Relaxed structures from a DFT study of these cases:
- a 2-atom Ir cluster on hydroxylated α-Al2O3(0001), with 15.3 bridging OH per nm²
- a single Ir adatom on hydroxylated α-Al2O3(0001), with 15.3 bridging OH per nm²
- a 3-atom Ir cluster on hydroxylated α-Al2O3(0001), with 15.3 bridging OH per nm²
- a 4-atom Ir cluster on hydroxylated α-Al2O3(0001), with 15.3 bridging OH per nm²
- a 5-atom Ir cluster on hydroxylated α-Al2O3(0001), with 15.3 bridging OH per nm²
- a 6-atom Ir cluster on hydroxylated α-Al2O3(0001), with 15.3 bridging OH per nm²

They can include metastable forms and reference structures, such as a clean host or a free molecule. Learned potentials proposed many of the starting structures, and made any amorphous part.

A slab (Al49H21Ir3O84, net moment 3 μB), relaxed in r2SCAN+rVV10 with the first 35 atoms held:
157
Lattice="12.5758 0 0 -6.2879 10.891 0 0 0 26" pbc="T T F"
Al 0.001 0 2
Al 8.085 1.556 2
Al 3.594 3.112 2
Al -0.897 4.668 2
Al 7.187 6.224 2
Al 2.696 7.78 2
Al -1.796 9.336 2
O 11.002 0.59 2.137
O 1.299 1.069 2.137
O 3.871 1.453 2.137
O 6.511 2.146 2.137
O 9.383 2.625 2.137
O -0.621 3.009 2.137
O 2.019 3.702 2.137
O 4.892 4.181 2.137
O 7.464 4.565 2.137
O -2.472 5.258 2.137
O 0.401 5.737 2.137
O 2.972 6.121 2.137
O 5.612 6.814 2.137
O -4.091 7.293 2.137
O -1.519 7.677 2.137
O 1.121 8.369 2.137
O 3.994 8.848 2.137
O 6.565 9.233 2.137
O -3.37 9.925 2.137
O -0.498 10.404 2.137
O 2.074 10.788 2.137
Al 5.39 1.038 3.002
Al 0.899 2.594 3.002
Al 8.984 4.149 3.002
Al 4.492 5.705 3.002
Al 0.001 7.261 3.002
Al -4.49 8.817 3.002
Al 3.594 10.373 3.002
Al 2.696 0.517 3.279
Al 10.779 2.075 3.279
Al 6.29 3.631 3.279
Al 1.797 5.188 3.278
Al -2.694 6.743 3.278
Al 5.391 8.297 3.282
Al 0.899 9.854 3.28
O 4.277 0.066 4.279
O 6.79 0.558 4.278
O 9.601 0.931 4.284
O -0.216 1.619 4.277
O 2.295 2.116 4.279
O 5.109 2.49 4.278
O 7.868 3.176 4.28
O 10.379 3.67 4.273
O 0.615 4.042 4.277
O 3.381 4.733 4.279
O 5.889 5.226 4.281
O 8.696 5.599 4.277
O -1.118 6.291 4.27
O 1.402 6.783 4.278
O 4.207 7.155 4.284
O 6.969 7.845 4.282
O -3.094 8.339 4.277
O -0.283 8.712 4.278
O 2.482 9.401 4.284
O 4.992 9.896 4.285
O -4.774 10.267 4.277
Al 0.007 0.002 5.144
Al 3.598 3.11 5.141
Al -0.904 4.669 5.142
Al 8.085 1.553 5.154
Al 7.187 6.222 5.156
Al 2.695 7.78 5.159
Al -1.797 9.335 5.154
Al 5.393 1.032 5.614
Al 0.901 2.597 5.606
Al 8.974 4.152 5.608
Al 4.493 5.704 5.611
Al -0.007 7.27 5.605
Al -4.49 8.812 5.612
Al 3.594 10.369 5.619
O 3.865 1.672 6.45
O -0.632 3.216 6.449
O 0.196 5.632 6.432
O 8.368 0.118 6.472
O 11.191 0.482 6.492
O 1.108 0.961 6.464
O 6.7 2.029 6.467
O 9.192 2.52 6.46
O 2.223 3.612 6.458
O 4.706 4.077 6.484
O 7.458 4.786 6.465
O -2.292 5.142 6.458
O 2.974 6.327 6.477
O 5.796 6.697 6.472
O 8.297 7.182 6.464
O -1.524 7.901 6.457
O 1.311 8.251 6.468
O 3.811 8.736 6.477
O 6.561 9.45 6.463
O -3.187 9.811 6.464
O -0.678 10.294 6.464
Al 1.754 5.199 7.348
Al 2.705 0.504 7.406
Al 10.754 2.089 7.373
Al 6.304 3.623 7.404
Al -2.692 6.741 7.392
Al 5.39 8.285 7.4
Al 0.904 9.846 7.401
Al 8.07 1.565 7.73
Al 3.598 3.101 7.696
Al -0.931 4.686 7.714
Al 7.169 6.238 7.731
Al 2.673 7.786 7.744
Al -1.812 9.351 7.727
Al 6.285 10.871 7.703
O 2.423 2.015 8.53
H 0.436 2.171 8.457
O 0.632 4.215 8.479
O 6.949 0.438 8.615
O 9.629 1.119 8.588
O -0.329 1.571 8.633
O 5.125 2.64 8.553
O 7.672 3.091 8.625
O -2.03 3.544 8.6
O 6.038 5.107 8.615
O 8.71 5.76 8.565
O -1.323 6.205 8.61
O 1.547 6.638 8.583
O 4.221 7.312 8.578
O 6.766 7.763 8.625
O -2.949 8.221 8.597
O -0.272 8.873 8.567
O 2.273 9.309 8.635
O 5.156 9.787 8.632
O -4.765 10.44 8.579
O -2.22 10.869 8.616
H 4.807 0.605 8.668
H 8.423 3.708 8.657
O 3.25 4.646 8.709
H 3.986 5.3 8.673
H -0.568 6.815 8.652
H 7.524 8.371 8.661
H 3.027 9.92 8.684
H 0.756 4.321 9.443
H 5.556 9.477 9.45
H 7.314 0.166 9.46
H 9.742 1.439 9.487
H 2.509 1.935 9.49
H 5.268 2.771 9.492
H -1.695 3.318 9.483
H 6.395 4.83 9.462
H 8.893 5.975 9.479
H 1.761 6.349 9.483
H 4.362 7.536 9.499
H -2.6 7.961 9.453
H -0.11 9.103 9.482
H -4.624 10.726 9.488
Ir 2.704 4.198 10.71
Ir -0.088 1.775 10.783
Ir 0.769 3.67 11.734

A slab (Al49H21Ir3O84, net moment 3 μB), relaxed in r2SCAN+rVV10 with the first 35 atoms held:
157
Lattice="12.5758 0 0 -6.2879 10.891 0 0 0 26" pbc="T T F"
Al 0.001 0 2
Al 8.085 1.556 2
Al 3.594 3.112 2
Al -0.897 4.668 2
Al 7.187 6.224 2
Al 2.696 7.78 2
Al -1.796 9.336 2
O 11.002 0.59 2.137
O 1.299 1.069 2.137
O 3.871 1.453 2.137
O 6.511 2.146 2.137
O 9.383 2.625 2.137
O -0.621 3.009 2.137
O 2.019 3.702 2.137
O 4.892 4.181 2.137
O 7.464 4.565 2.137
O -2.472 5.258 2.137
O 0.401 5.737 2.137
O 2.972 6.121 2.137
O 5.612 6.814 2.137
O -4.091 7.293 2.137
O -1.519 7.677 2.137
O 1.121 8.369 2.137
O 3.994 8.848 2.137
O 6.565 9.233 2.137
O -3.37 9.925 2.137
O -0.498 10.404 2.137
O 2.074 10.788 2.137
Al 5.39 1.038 3.002
Al 0.899 2.594 3.002
Al 8.984 4.149 3.002
Al 4.492 5.705 3.002
Al 0.001 7.261 3.002
Al -4.49 8.817 3.002
Al 3.594 10.373 3.002
Al 2.698 0.52 3.28
Al 10.78 2.075 3.279
Al 6.288 3.629 3.282
Al 1.798 5.187 3.283
Al -2.692 6.743 3.28
Al 5.389 8.298 3.279
Al 0.898 9.854 3.281
O 4.277 0.065 4.278
O 6.788 0.56 4.276
O 9.597 0.935 4.281
O -0.215 1.624 4.275
O 2.297 2.115 4.279
O 5.106 2.49 4.28
O 7.868 3.178 4.281
O 10.383 3.67 4.282
O 0.613 4.042 4.283
O 3.379 4.732 4.282
O 5.891 5.229 4.282
O 8.7 5.601 4.281
O -1.114 6.287 4.281
O 1.399 6.78 4.278
O 4.21 7.155 4.281
O 6.971 7.841 4.278
O -3.093 8.335 4.278
O -0.284 8.709 4.277
O 2.477 9.402 4.274
O 4.991 9.9 4.276
O -4.774 10.268 4.273
Al 0.005 0.003 5.135
Al 7.189 6.223 5.146
Al 8.078 1.553 5.154
Al 3.596 3.109 5.159
Al -0.897 4.668 5.157
Al 2.692 7.78 5.151
Al -1.792 9.333 5.154
Al 5.386 1.034 5.615
Al 0.902 2.594 5.61
Al 8.981 4.152 5.609
Al 4.487 5.702 5.616
Al -0.002 7.258 5.616
Al -4.483 8.816 5.605
Al 3.589 10.383 5.609
O 3.795 8.741 6.439
O 6.556 9.436 6.436
O 8.36 0.122 6.461
O 11.201 0.501 6.468
O 1.109 0.96 6.464
O 3.869 1.677 6.467
O 6.692 2.029 6.47
O 9.187 2.52 6.461
O -0.619 3.217 6.481
O 2.206 3.589 6.468
O 4.709 4.076 6.473
O 7.46 4.785 6.465
O -2.285 5.142 6.469
O 0.217 5.623 6.47
O 2.975 6.343 6.469
O 5.802 6.704 6.487
O 8.293 7.186 6.479
O -1.522 7.894 6.466
O 1.304 8.251 6.466
O -3.177 9.813 6.451
O -0.678 10.295 6.464
Al 2.709 0.51 7.403
Al 10.75 2.088 7.366
Al 6.284 3.619 7.397
Al 1.806 5.182 7.402
Al -2.682 6.737 7.404
Al 5.354 8.304 7.351
Al 0.903 9.847 7.395
Al 8.061 1.569 7.733
Al 3.571 3.124 7.737
Al -0.907 4.69 7.735
Al 7.179 6.208 7.71
Al 2.673 7.79 7.727
Al -1.811 9.354 7.723
Al 6.293 10.874 7.686
O 9.629 1.114 8.548
O 5.112 9.782 8.504
O -4.749 10.411 8.504
O 6.946 0.438 8.614
O 2.419 1.999 8.585
H 0.443 2.182 8.626
O 5.115 2.657 8.571
O 7.66 3.097 8.622
O -2.047 3.551 8.581
H 8.414 3.709 8.647
O 0.629 4.201 8.57
O 3.171 4.647 8.632
O 6.051 5.123 8.633
O 8.71 5.765 8.578
O -1.323 6.205 8.631
O 1.551 6.662 8.609
O 4.232 7.346 8.572
O -2.968 8.232 8.581
H 7.627 8.367 8.564
O -0.275 8.873 8.567
O 2.277 9.317 8.614
H 3.039 9.92 8.63
O -2.214 10.872 8.619
H 4.822 0.599 8.665
O -0.323 1.562 8.691
H 3.921 5.262 8.682
H -0.579 6.83 8.676
O 6.839 7.783 8.661
H 5.303 9.594 9.445
H 7.306 0.163 9.461
H 9.809 1.162 9.495
H 2.635 1.734 9.483
H 5.272 2.866 9.492
H -1.847 3.353 9.498
H 0.803 4.395 9.492
H 6.442 4.808 9.453
H 8.864 6.011 9.492
H 1.907 6.401 9.462
H 4.38 7.659 9.479
H -2.722 8.033 9.487
H -0.116 9.104 9.482
H -4.661 10.469 9.47
Ir -0.46 0.904 10.666
Ir 6.488 8.079 10.79
Ir -5.641 10.112 11.687

A slab (Al49H21Ir3O84, net moment 5 μB), relaxed in r2SCAN+rVV10 with the first 35 atoms held:
157
Lattice="12.5758 0 0 -6.2879 10.891 0 0 0 26" pbc="T T F"
Al 0.001 0 2
Al 8.085 1.556 2
Al 3.594 3.112 2
Al -0.897 4.668 2
Al 7.187 6.224 2
Al 2.696 7.78 2
Al -1.796 9.336 2
O 11.002 0.59 2.137
O 1.299 1.069 2.137
O 3.871 1.453 2.137
O 6.511 2.146 2.137
O 9.383 2.625 2.137
O -0.621 3.009 2.137
O 2.019 3.702 2.137
O 4.892 4.181 2.137
O 7.464 4.565 2.137
O -2.472 5.258 2.137
O 0.401 5.737 2.137
O 2.972 6.121 2.137
O 5.612 6.814 2.137
O -4.091 7.293 2.137
O -1.519 7.677 2.137
O 1.121 8.369 2.137
O 3.994 8.848 2.137
O 6.565 9.233 2.137
O -3.37 9.925 2.137
O -0.498 10.404 2.137
O 2.074 10.788 2.137
Al 5.39 1.038 3.002
Al 0.899 2.594 3.002
Al 8.984 4.149 3.002
Al 4.492 5.705 3.002
Al 0.001 7.261 3.002
Al -4.49 8.817 3.002
Al 3.594 10.373 3.002
Al 2.694 0.519 3.279
Al 10.78 2.074 3.286
Al 6.29 3.631 3.282
Al 1.798 5.185 3.28
Al -2.695 6.743 3.281
Al 5.391 8.299 3.281
Al 0.899 9.855 3.28
O 4.271 0.067 4.268
O 6.793 0.56 4.278
O 9.595 0.932 4.287
O -0.219 1.621 4.282
O 2.295 2.114 4.275
O 5.108 2.488 4.278
O 7.872 3.178 4.285
O 10.382 3.675 4.289
O 0.615 4.044 4.279
O 3.381 4.731 4.276
O 5.894 5.226 4.279
O 8.705 5.6 4.287
O -1.114 6.286 4.278
O 1.397 6.783 4.277
O 4.213 7.159 4.277
O 6.97 7.843 4.281
O -3.096 8.338 4.272
O -0.284 8.71 4.276
O 2.482 9.4 4.28
O 4.989 9.893 4.284
O -4.781 10.267 4.278
Al 2.7 7.775 5.14
Al -1.803 9.337 5.137
Al 12.574 -0.001 5.159
Al 8.085 1.558 5.161
Al 3.593 3.109 5.151
Al -0.89 4.669 5.153
Al 7.189 6.221 5.156
Al 5.384 1.047 5.605
Al 0.894 2.588 5.612
Al 8.988 4.148 5.624
Al 4.5 5.699 5.612
Al 0 7.265 5.603
Al -4.505 8.82 5.609
Al 3.593 10.371 5.619
O 2.974 6.337 6.438
O -1.535 7.883 6.446
O -0.704 10.301 6.426
O 8.363 0.099 6.487
O 11.183 0.476 6.476
O 1.106 0.96 6.465
O 3.866 1.676 6.456
O 6.703 2.026 6.469
O 9.201 2.514 6.479
O -0.625 3.231 6.469
O 2.206 3.583 6.456
O 4.716 4.068 6.462
O 7.473 4.787 6.475
O -2.28 5.158 6.505
O 0.209 5.628 6.462
O 5.802 6.697 6.47
O 8.295 7.19 6.466
O 1.322 8.276 6.455
O 3.802 8.747 6.494
O 6.556 9.453 6.469
O -3.198 9.814 6.454
Al 2.688 0.523 7.389
Al 10.781 2.068 7.409
Al 6.298 3.622 7.4
Al 1.813 5.16 7.384
Al -2.716 6.76 7.383
Al 5.401 8.289 7.41
Al 0.855 9.86 7.351
Al 12.548 0.014 7.736
Al 8.068 1.559 7.747
Al 3.583 3.124 7.723
Al -0.899 4.666 7.726
Al 7.173 6.235 7.732
Al 2.697 7.764 7.694
Al -1.845 9.367 7.7
H -0.464 6.868 8.384
O 1.54 6.648 8.495
O -0.291 8.896 8.457
O 6.934 0.414 8.579
H 4.809 0.602 8.643
O 9.61 1.092 8.587
O -0.423 1.54 8.63
O 2.438 2.002 8.593
O 5.121 2.645 8.567
O 7.665 3.084 8.637
O -2.034 3.573 8.631
O 0.632 4.203 8.574
O 3.175 4.64 8.61
O 6.054 5.104 8.614
O 8.736 5.79 8.59
O 4.224 7.301 8.556
O 6.774 7.759 8.63
O -2.931 8.22 8.605
O 5.13 9.771 8.622
O -4.77 10.429 8.564
O -2.232 10.88 8.607
H 0.333 2.152 8.664
H 8.421 3.692 8.681
H 3.908 5.273 8.663
O -1.186 6.266 8.674
H 7.522 8.379 8.659
O 2.27 9.228 8.784
H 3.021 9.857 8.827
H -0.149 8.946 9.429
H 7.105 0.142 9.486
H 9.762 1.329 9.502
H 2.781 1.741 9.451
H 5.279 2.881 9.481
H -1.661 3.293 9.471
H 0.798 4.478 9.48
H 6.411 4.833 9.463
H 8.846 6.099 9.491
H 1.649 6.518 9.451
H 4.342 7.472 9.491
H -2.555 8.028 9.477
H 5.493 9.497 9.468
H -4.583 10.642 9.478
Ir -0.516 6.844 10.743
Ir 1.498 8.569 10.77
Ir 0.431 7.742 12.658

A slab (Al49H21Ir3O84, net moment 5 μB), relaxed in r2SCAN+rVV10 with the first 35 atoms held:
157
Lattice="12.5758 0 0 -6.2879 10.891 0 0 0 26" pbc="T T F"
Al 0.001 0 2
Al 8.085 1.556 2
Al 3.594 3.112 2
Al -0.897 4.668 2
Al 7.187 6.224 2
Al 2.696 7.78 2
Al -1.796 9.336 2
O 11.002 0.59 2.137
O 1.299 1.069 2.137
O 3.871 1.453 2.137
O 6.511 2.146 2.137
O 9.383 2.625 2.137
O -0.621 3.009 2.137
O 2.019 3.702 2.137
O 4.892 4.181 2.137
O 7.464 4.565 2.137
O -2.472 5.258 2.137
O 0.401 5.737 2.137
O 2.972 6.121 2.137
O 5.612 6.814 2.137
O -4.091 7.293 2.137
O -1.519 7.677 2.137
O 1.121 8.369 2.137
O 3.994 8.848 2.137
O 6.565 9.233 2.137
O -3.37 9.925 2.137
O -0.498 10.404 2.137
O 2.074 10.788 2.137
Al 5.39 1.038 3.002
Al 0.899 2.594 3.002
Al 8.984 4.149 3.002
Al 4.492 5.705 3.002
Al 0.001 7.261 3.002
Al -4.49 8.817 3.002
Al 3.594 10.373 3.002
Al 2.698 0.52 3.278
Al 10.78 2.076 3.279
Al 6.288 3.63 3.283
Al 1.797 5.186 3.283
Al -2.693 6.742 3.281
Al 5.389 8.297 3.279
Al 0.898 9.854 3.279
O 4.278 0.066 4.276
O 6.788 0.561 4.277
O 9.596 0.936 4.279
O -0.213 1.626 4.27
O 2.299 2.115 4.279
O 5.107 2.49 4.279
O 7.868 3.181 4.284
O 10.383 3.669 4.284
O 0.613 4.042 4.286
O 3.379 4.731 4.282
O 5.891 5.23 4.287
O 8.702 5.602 4.287
O -1.115 6.285 4.284
O 1.398 6.778 4.278
O 4.21 7.152 4.28
O 6.973 7.839 4.28
O -3.093 8.333 4.278
O -0.285 8.708 4.276
O 2.474 9.403 4.271
O 4.99 9.899 4.272
O -4.772 10.269 4.271
Al 0.003 0.006 5.125
Al 2.69 7.78 5.147
Al -1.791 9.333 5.15
Al 8.08 1.556 5.156
Al 3.597 3.11 5.159
Al -0.898 4.665 5.161
Al 7.19 6.222 5.158
Al 5.39 1.036 5.614
Al 0.903 2.595 5.613
Al 8.978 4.152 5.615
Al 4.487 5.703 5.617
Al -0.004 7.253 5.617
Al -4.483 8.816 5.602
Al 3.587 10.383 5.605
O 11.204 0.514 6.444
O 3.785 8.732 6.42
O 6.555 9.437 6.424
O -3.172 9.813 6.442
O 8.36 0.122 6.46
O 1.11 0.963 6.462
O 3.871 1.678 6.463
O 6.693 2.034 6.472
O 9.188 2.521 6.468
O -0.615 3.207 6.491
O 2.208 3.586 6.472
O 4.709 4.077 6.473
O 7.46 4.795 6.474
O -2.285 5.133 6.479
O 0.216 5.618 6.472
O 2.972 6.339 6.469
O 5.803 6.711 6.493
O 8.289 7.194 6.494
O -1.523 7.891 6.466
O 1.299 8.247 6.464
O -0.676 10.294 6.46
Al 5.345 8.307 7.338
Al 2.715 0.512 7.385
Al 10.752 2.074 7.372
Al 6.287 3.629 7.401
Al 1.805 5.178 7.403
Al -2.682 6.733 7.408
Al 0.902 9.845 7.389
Al 8.058 1.572 7.736
Al 3.57 3.124 7.738
Al -0.903 4.676 7.741
Al 7.168 6.239 7.741
Al 2.67 7.788 7.724
Al -1.809 9.352 7.718
Al 6.292 10.869 7.667
O 5.049 9.797 8.418
H 7.613 8.402 8.539
O -4.733 10.391 8.47
O 6.943 0.437 8.614
O 9.622 1.108 8.55
O 2.428 1.987 8.597
O 5.115 2.659 8.572
O 7.657 3.098 8.628
O -2.016 3.519 8.605
O 0.634 4.199 8.581
O 3.174 4.647 8.634
O 6.04 5.13 8.627
O 8.705 5.77 8.586
O -1.323 6.194 8.637
O 1.553 6.661 8.614
O 4.232 7.349 8.568
O -2.954 8.229 8.587
O -0.274 8.872 8.566
O 2.274 9.319 8.606
H 3.034 9.925 8.598
O -2.21 10.872 8.613
H 4.83 0.594 8.656
H 8.41 3.711 8.66
H 3.928 5.259 8.675
H -0.578 6.818 8.679
O 6.827 7.831 8.706
O -0.342 1.441 8.785
H 0.424 2.056 8.753
H 5.153 9.66 9.394
H -4.645 10.475 9.432
H 7.314 0.156 9.454
H 9.832 1.168 9.486
H 2.713 1.696 9.468
H 5.277 2.867 9.492
H -1.732 3.267 9.487
H 0.803 4.441 9.491
H 6.398 4.846 9.472
H 8.887 5.992 9.499
H 1.929 6.399 9.458
H 4.398 7.651 9.472
H -2.683 8.027 9.485
H -0.116 9.114 9.478
Ir 6.508 8.704 10.742
Ir 12.323 0.428 10.78
Ir 6.16 9.961 12.659

A slab (Al49H21Ir3O84, net moment 3 μB), relaxed in PBEsol with the first 35 atoms held:
157
Lattice="12.5758 0 0 -6.2879 10.891 0 0 0 26" pbc="T T F"
Al 0.001 0 2
Al 8.085 1.556 2
Al 3.594 3.112 2
Al -0.897 4.668 2
Al 7.187 6.224 2
Al 2.696 7.78 2
Al -1.796 9.336 2
O 11.002 0.59 2.137
O 1.299 1.069 2.137
O 3.871 1.453 2.137
O 6.511 2.146 2.137
O 9.383 2.625 2.137
O -0.621 3.009 2.137
O 2.019 3.702 2.137
O 4.892 4.181 2.137
O 7.464 4.565 2.137
O -2.472 5.258 2.137
O 0.401 5.737 2.137
O 2.972 6.121 2.137
O 5.612 6.814 2.137
O -4.091 7.293 2.137
O -1.519 7.677 2.137
O 1.121 8.369 2.137
O 3.994 8.848 2.137
O 6.565 9.233 2.137
O -3.37 9.925 2.137
O -0.498 10.404 2.137
O 2.074 10.788 2.137
Al 5.39 1.038 3.002
Al 0.899 2.594 3.002
Al 8.984 4.149 3.002
Al 4.492 5.705 3.002
Al 0.001 7.261 3.002
Al -4.49 8.817 3.002
Al 3.594 10.373 3.002
Al 2.696 0.518 3.292
Al 10.779 2.075 3.293
Al 6.29 3.631 3.292
Al 1.797 5.188 3.292
Al -2.695 6.743 3.291
Al 5.39 8.297 3.296
Al 0.899 9.854 3.294
O 4.275 0.068 4.29
O 6.789 0.556 4.289
O 9.604 0.931 4.295
O -0.217 1.62 4.287
O 2.294 2.113 4.289
O 5.111 2.49 4.289
O 7.866 3.177 4.289
O 10.377 3.668 4.282
O 0.617 4.043 4.287
O 3.381 4.736 4.287
O 5.888 5.224 4.291
O 8.698 5.6 4.286
O -1.12 6.292 4.279
O 1.402 6.781 4.288
O 4.21 7.156 4.295
O 6.968 7.846 4.291
O -3.095 8.338 4.287
O -0.28 8.712 4.288
O 2.48 9.402 4.295
O 4.991 9.893 4.296
O -4.771 10.268 4.288
Al 0.007 0.002 5.156
Al 8.084 1.552 5.169
Al 3.599 3.11 5.153
Al -0.906 4.669 5.156
Al 7.188 6.222 5.169
Al 2.696 7.779 5.174
Al -1.797 9.335 5.168
Al 5.391 1.032 5.629
Al 0.901 2.598 5.621
Al 8.972 4.152 5.621
Al 4.495 5.703 5.624
Al -0.009 7.271 5.617
Al -4.488 8.811 5.624
Al 3.594 10.368 5.634
O 0.192 5.633 6.446
O 8.368 0.118 6.492
O 11.193 0.482 6.516
O 1.107 0.96 6.487
O 3.861 1.673 6.469
O 6.698 2.027 6.491
O 9.189 2.519 6.479
O -0.637 3.214 6.464
O 2.23 3.618 6.469
O 4.708 4.079 6.506
O 7.458 4.787 6.483
O -2.294 5.139 6.479
O 2.975 6.327 6.497
O 5.797 6.697 6.492
O 8.298 7.181 6.483
O -1.525 7.903 6.475
O 1.312 8.248 6.49
O 3.811 8.735 6.498
O 6.561 9.448 6.48
O -3.19 9.813 6.487
O -0.677 10.293 6.483
Al 2.706 0.504 7.439
Al 10.75 2.091 7.393
Al 6.305 3.622 7.429
Al 1.75 5.201 7.358
Al -2.691 6.741 7.411
Al 5.391 8.282 7.421
Al 0.905 9.845 7.423
Al 3.599 3.104 7.722
Al -0.934 4.686 7.746
Al 6.285 10.864 7.727
Al 8.068 1.566 7.763
Al 7.17 6.239 7.759
Al 2.67 7.783 7.776
Al -1.814 9.354 7.755
O 2.403 2.022 8.546
H 0.47 2.19 8.471
O 0.642 4.192 8.48
O 9.636 1.103 8.615
O 5.127 2.621 8.584
O -2.032 3.537 8.64
O 8.715 5.742 8.591
O -1.319 6.216 8.641
O 1.537 6.628 8.614
O 4.225 7.289 8.608
O -2.958 8.218 8.63
O -0.27 8.855 8.595
O -4.768 10.43 8.623
O -2.215 10.877 8.647
O 6.946 0.431 8.652
H 4.816 0.633 8.691
O -0.312 1.583 8.669
O 7.677 3.101 8.659
H 8.441 3.727 8.676
O 6.034 5.104 8.651
H 4.006 5.338 8.727
H -0.548 6.832 8.667
O 6.772 7.772 8.658
H 7.546 8.385 8.685
O 2.279 9.315 8.67
O 5.15 9.781 8.668
H 3.046 9.935 8.701
O 3.27 4.655 8.768
H 7.359 0.127 9.477
H 9.771 1.441 9.518
H 2.433 2.018 9.531
H 5.238 2.807 9.528
H -1.651 3.276 9.514
H 0.828 4.27 9.458
H 6.433 4.797 9.482
H 8.904 5.985 9.507
H 1.77 6.293 9.508
H 4.37 7.542 9.531
H -2.561 7.926 9.468
H -0.106 9.121 9.511
H 5.6 9.436 9.46
H -4.652 10.783 9.525
Ir 2.668 4.191 10.713
Ir -0.101 1.792 10.757
Ir 0.718 3.664 11.703

A slab (Al49H21Ir3O84, net moment 3 μB), relaxed in rev-vdW-DF2 with the first 35 atoms held:
157
Lattice="12.5758 0 0 -6.2879 10.891 0 0 0 26" pbc="T T F"
Al 0.001 0 2
Al 8.085 1.556 2
Al 3.594 3.112 2
Al -0.897 4.668 2
Al 7.187 6.224 2
Al 2.696 7.78 2
Al -1.796 9.336 2
O 11.002 0.59 2.137
O 1.299 1.069 2.137
O 3.871 1.453 2.137
O 6.511 2.146 2.137
O 9.383 2.625 2.137
O -0.621 3.009 2.137
O 2.019 3.702 2.137
O 4.892 4.181 2.137
O 7.464 4.565 2.137
O -2.472 5.258 2.137
O 0.401 5.737 2.137
O 2.972 6.121 2.137
O 5.612 6.814 2.137
O -4.091 7.293 2.137
O -1.519 7.677 2.137
O 1.121 8.369 2.137
O 3.994 8.848 2.137
O 6.565 9.233 2.137
O -3.37 9.925 2.137
O -0.498 10.404 2.137
O 2.074 10.788 2.137
Al 5.39 1.038 3.002
Al 0.899 2.594 3.002
Al 8.984 4.149 3.002
Al 4.492 5.705 3.002
Al 0.001 7.261 3.002
Al -4.49 8.817 3.002
Al 3.594 10.373 3.002
Al 2.696 0.517 3.3
Al 10.779 2.075 3.3
Al 6.29 3.631 3.3
Al 1.797 5.188 3.3
Al -2.695 6.743 3.299
Al 5.391 8.298 3.304
Al 0.899 9.854 3.302
O 4.275 0.066 4.299
O 6.791 0.556 4.298
O 9.603 0.932 4.305
O -0.218 1.619 4.297
O 2.296 2.113 4.298
O 5.111 2.492 4.298
O 7.866 3.176 4.299
O 10.379 3.668 4.292
O 0.617 4.044 4.297
O 3.38 4.734 4.298
O 5.89 5.223 4.301
O 8.698 5.601 4.297
O -1.12 6.292 4.289
O 1.403 6.781 4.298
O 4.209 7.157 4.305
O 6.967 7.845 4.302
O -3.093 8.337 4.296
O -0.281 8.714 4.298
O 2.48 9.401 4.304
O 4.993 9.894 4.305
O -4.772 10.269 4.298
Al 0.007 0.001 5.172
Al 8.085 1.552 5.183
Al 3.598 3.11 5.168
Al -0.905 4.669 5.169
Al 7.188 6.222 5.185
Al 2.695 7.779 5.188
Al -1.797 9.335 5.183
Al 5.392 1.032 5.644
Al 0.901 2.597 5.636
Al 8.973 4.152 5.637
Al 4.494 5.703 5.641
Al -0.009 7.271 5.633
Al -4.489 8.811 5.641
Al 3.594 10.368 5.65
O 8.367 0.116 6.513
O 11.191 0.483 6.535
O 1.108 0.961 6.507
O 3.864 1.671 6.489
O 6.697 2.03 6.508
O 9.191 2.519 6.499
O -0.633 3.213 6.487
O 2.226 3.615 6.494
O 4.708 4.079 6.527
O 7.458 4.785 6.506
O -2.294 5.143 6.498
O 0.196 5.633 6.467
O 2.975 6.326 6.518
O 5.795 6.698 6.513
O 8.3 7.182 6.505
O -1.525 7.9 6.497
O 1.31 8.251 6.509
O 3.813 8.736 6.518
O 6.56 9.448 6.502
O -3.189 9.813 6.506
O -0.676 10.294 6.504
Al 10.753 2.089 7.421
Al 1.754 5.199 7.389
Al -2.691 6.74 7.441
Al 5.391 8.284 7.449
Al 0.905 9.845 7.449
Al 2.706 0.505 7.457
Al 6.305 3.622 7.455
Al 3.597 3.104 7.749
Al 8.068 1.566 7.786
Al -0.932 4.686 7.768
Al 7.17 6.239 7.786
Al 2.672 7.786 7.8
Al -1.813 9.352 7.782
Al 6.284 10.87 7.757
H 0.453 2.187 8.53
O 0.64 4.194 8.519
O 9.632 1.104 8.645
O 2.408 2.019 8.584
O 5.126 2.624 8.613
O 8.714 5.746 8.624
O 1.535 6.635 8.642
O 4.223 7.295 8.638
O -0.27 8.857 8.626
O -4.764 10.426 8.641
O 6.938 0.438 8.677
H 4.82 0.621 8.731
O -0.321 1.577 8.707
O 7.678 3.097 8.689
O -2.038 3.543 8.662
H 8.44 3.72 8.719
O 6.029 5.109 8.678
O -1.317 6.211 8.674
H -0.551 6.827 8.713
O 6.771 7.769 8.689
O -2.96 8.223 8.659
H 7.54 8.383 8.726
O 2.279 9.314 8.699
O 5.145 9.788 8.695
H 3.041 9.933 8.745
O -2.215 10.876 8.68
O 3.26 4.652 8.791
H 4.004 5.319 8.751
H 7.311 0.161 9.529
H 0.798 4.3 9.491
H 6.395 4.827 9.532
H 8.899 5.968 9.547
H 1.765 6.336 9.546
H -2.603 7.957 9.521
H -0.105 9.095 9.549
H 5.554 9.47 9.517
H 9.752 1.422 9.556
H 2.499 1.952 9.556
H 5.255 2.785 9.559
H -1.69 3.305 9.551
H 4.366 7.53 9.567
H -4.63 10.73 9.556
Ir 2.703 4.19 10.793
Ir -0.119 1.764 10.858
Ir 0.729 3.661 11.766
